Relaxed surfaces of MgZr3N2C2 (P-4m2)

Miller indices refer to the conventional cell with roughly a = 4.6 Å, c = 13.9 Å. A slab's termination, or an adsorbate's site, needn't be the most stable one. Unless it was free, the lattice is the bulk crystal's, which may come from another functional.

A (001) slab (6 C, 3 Mg, 6 N and 9 Zr atoms), relaxed in r2SCAN with the first 8 atoms held:
24
Lattice="4.6092 0 0 0 4.6092 0 0 0 26.7426" pbc="T T F"
C 2.305 0 12.045
Zr 0 0 12.065
Zr 2.305 2.305 12.103
C 0 2.305 12.169
C 0 0 14.495
Zr 2.305 0 14.521
Zr 0 2.305 14.469
C 2.305 2.305 14.495
N 0 2.305 7.502
Mg 0 0 7.631
N 2.305 0 7.622
Zr 2.305 2.305 7.578
Mg 0 2.305 9.723
N 2.305 2.305 9.688
N 0 0 9.844
Zr 2.305 0 9.765
C 2.305 0 16.794
Zr 0 0 16.914
Zr 2.305 2.305 16.926
C 0 2.305 17.01
Mg 2.305 0 19.124
N 2.305 2.305 19.149
N 0 0 19.159
Zr 0 2.305 19.178

A (001) slab (6 C, 3 Mg, 6 N and 9 Zr atoms), relaxed in r2SCAN with the first 8 atoms held:
24
Lattice="4.6092 0 0 0 4.6092 0 0 0 26.6778" pbc="T T F"
N 0 0 12.05
Zr 2.305 0 12.001
Mg 0 2.305 11.993
N 2.305 2.305 11.98
Zr 0 0 14.297
C 2.305 0 14.277
Zr 2.305 2.305 14.335
C 0 2.305 14.402
N 0 0 7.482
Mg 2.305 0 7.61
Zr 0 2.305 7.57
N 2.305 2.305 7.638
N 0 2.305 9.647
Mg 0 0 9.739
N 2.305 0 9.834
Zr 2.305 2.305 9.758
Zr 2.305 0 16.721
Zr 0 2.305 16.689
C 2.305 2.305 16.728
C 0 0 16.754
Zr 0 0 19.017
C 2.305 0 19.03
Zr 2.305 2.305 19.034
C 0 2.305 19.139

A (100) slab (18 C, 9 Mg, 18 N and 27 Zr atoms), relaxed in r2SCAN with the first 24 atoms held:
72
Lattice="4.6092 0 0 0 13.9054 0 0 0 26.523" pbc="T T F"
Mg 0 0 12.109
Mg 2.305 2.218 12.109
N 0 2.275 12.109
Zr 0 4.523 12.109
C 2.305 4.627 12.109
Zr 2.305 6.927 12.109
C 0 6.953 12.109
Zr 0 9.383 12.109
C 2.305 9.403 12.109
N 0 11.631 12.109
Zr 2.305 11.679 12.109
N 2.305 13.863 12.109
N 0 0.042 14.414
Zr 2.305 0 14.414
Zr 0 2.226 14.414
N 2.305 2.205 14.414
C 0 4.502 14.414
Zr 2.305 4.561 14.414
Zr 0 6.979 14.414
C 2.305 6.953 14.414
C 0 9.278 14.414
Zr 2.305 9.345 14.414
Mg 0 11.687 14.414
N 2.305 11.7 14.414
C 0 7.01 7.407
Zr 0 4.437 7.497
C 2.305 4.659 7.515
Zr 2.305 6.928 7.476
Zr 0 9.378 7.535
C 2.305 9.382 7.539
N 0 11.629 7.51
Mg 2.305 2.179 7.621
N 0 2.296 7.643
Zr 2.305 11.716 7.641
Mg 0 0.01 7.659
N 2.305 13.847 7.704
C 0 4.528 9.744
C 2.305 6.942 9.74
Zr 2.305 0.033 9.837
Zr 0 2.223 9.826
Zr 2.305 4.571 9.782
Zr 0 6.961 9.777
C 0 9.28 9.76
Zr 2.305 9.315 9.79
Mg 0 11.675 9.839
N 2.305 11.679 9.795
N 0 0.046 9.881
N 2.305 2.22 9.87
N 0 11.615 16.643
N 0 2.276 16.714
Mg 2.305 2.273 16.682
Zr 0 4.601 16.717
Zr 2.305 6.946 16.75
Zr 0 9.356 16.734
Zr 2.305 11.621 16.679
Mg 0 13.856 16.656
N 2.305 13.868 16.709
C 2.305 4.637 16.768
C 0 6.964 16.784
C 2.305 9.374 16.79
Zr 0 2.227 18.797
Mg 0 11.691 18.84
Zr 2.305 13.885 18.809
N 0 0.026 18.928
N 2.305 11.696 18.858
N 2.305 2.189 18.95
C 0 4.503 19.021
Zr 2.305 4.58 18.984
Zr 0 6.989 19.032
C 0 9.261 19.045
Zr 2.305 9.397 19.032
C 2.305 6.924 19.09

A (201) slab (30 C, 15 Mg, 30 N and 45 Zr atoms), relaxed in r2SCAN with the first 48 atoms held:
120
Lattice="4.6092 0 0 0 28.1901 0 0 0 27.5331" pbc="T T F"
Zr 2.305 13.341 11.684
N 0 13.383 11.691
Mg 0 27.437 11.684
N 2.305 27.395 11.678
Mg 2.305 1.435 12.047
Zr 0 15.538 12.048
N 2.305 15.517 12.045
N 0 1.491 12.056
Zr 0 3.708 12.424
C 2.305 3.811 12.441
C 0 17.783 12.421
Zr 2.305 17.841 12.43
C 0 6.106 12.821
Zr 2.305 6.08 12.817
Zr 0 20.226 12.826
C 2.305 20.201 12.821
Zr 0 8.503 13.219
C 2.305 8.523 13.222
C 0 22.495 13.202
Zr 2.305 22.561 13.212
N 0 10.72 13.586
Zr 2.305 10.768 13.594
Mg 0 24.871 13.595
N 2.305 24.884 13.598
N 2.305 12.923 13.951
Mg 0 12.965 13.958
N 0 27.101 13.965
Zr 2.305 27.06 13.958
N 2.305 1.045 14.319
Zr 0 1.066 14.322
N 0 15.209 14.33
Mg 2.305 15.153 14.321
C 0 3.311 14.694
Zr 2.305 3.369 14.704
Zr 0 17.426 14.698
C 2.305 17.529 14.715
C 2.305 5.729 15.095
Zr 0 5.754 15.099
C 0 19.824 15.095
Zr 2.305 19.798 15.091
C 0 8.023 15.475
Zr 2.305 8.089 15.486
Zr 0 22.221 15.492
C 2.305 22.241 15.495
Mg 0 10.4 15.869
N 2.305 10.412 15.871
N 0 24.439 15.86
Zr 2.305 24.487 15.868
N 0 2.501 7.604
Mg 2.305 2.552 7.604
Zr 0 4.589 7.871
C 2.305 4.754 7.921
C 0 7.018 8.21
Zr 2.305 6.946 8.266
Zr 0 9.294 8.72
C 2.305 9.296 8.716
N 0 11.505 9.021
Zr 2.305 11.556 9.159
Mg 0 25.835 9.231
N 2.305 25.796 9.194
Mg 0 13.719 9.539
N 0 27.883 9.543
Zr 0 1.848 9.601
N 2.305 13.641 9.572
Zr 2.305 27.78 9.633
N 2.305 1.857 9.674
Mg 2.305 15.863 9.883
N 0 15.972 9.93
C 0 4.168 10.093
Zr 2.305 4.195 10.142
Zr 0 18.107 10.151
C 2.305 18.284 10.212
Zr 0 6.532 10.545
C 2.305 6.529 10.508
C 0 20.586 10.517
Zr 2.305 20.518 10.56
C 0 8.826 10.897
Zr 2.305 8.848 10.929
Zr 0 22.825 11.004
C 2.305 22.851 10.988
N 0 25.083 11.211
Zr 2.305 25.091 11.18
Mg 0 11.149 11.347
N 2.305 11.157 11.302
Mg 0 26.643 16.176
N 2.305 26.662 16.239
N 0 12.719 16.287
Zr 2.305 12.715 16.308
Zr 0 14.908 16.393
N 2.305 14.869 16.52
N 0 0.707 16.594
Mg 2.305 0.718 16.555
Zr 2.305 17.148 16.923
Zr 0 3.012 16.96
C 2.305 3.024 17.025
C 0 17.075 16.963
Zr 0 19.501 17.339
C 0 5.292 17.409
Zr 2.305 5.305 17.364
C 2.305 19.442 17.393
C 0 21.728 17.746
Zr 2.305 21.846 17.746
Zr 0 7.721 17.912
C 2.305 7.687 17.969
N 0 9.945 18.009
Zr 2.305 10.054 17.972
Mg 0 24.136 17.996
N 2.305 24.156 18.003
Mg 0 11.988 18.295
N 2.305 12.066 18.316
Zr 2.305 26.312 18.332
N 0 26.33 18.457
Zr 0 0.32 18.639
N 2.305 0.272 18.795
C 0 2.505 19.234
Zr 2.305 2.552 19.18
Zr 0 4.837 19.622
C 2.305 4.853 19.699
C 0 6.994 20.075
Zr 2.305 6.999 20.094
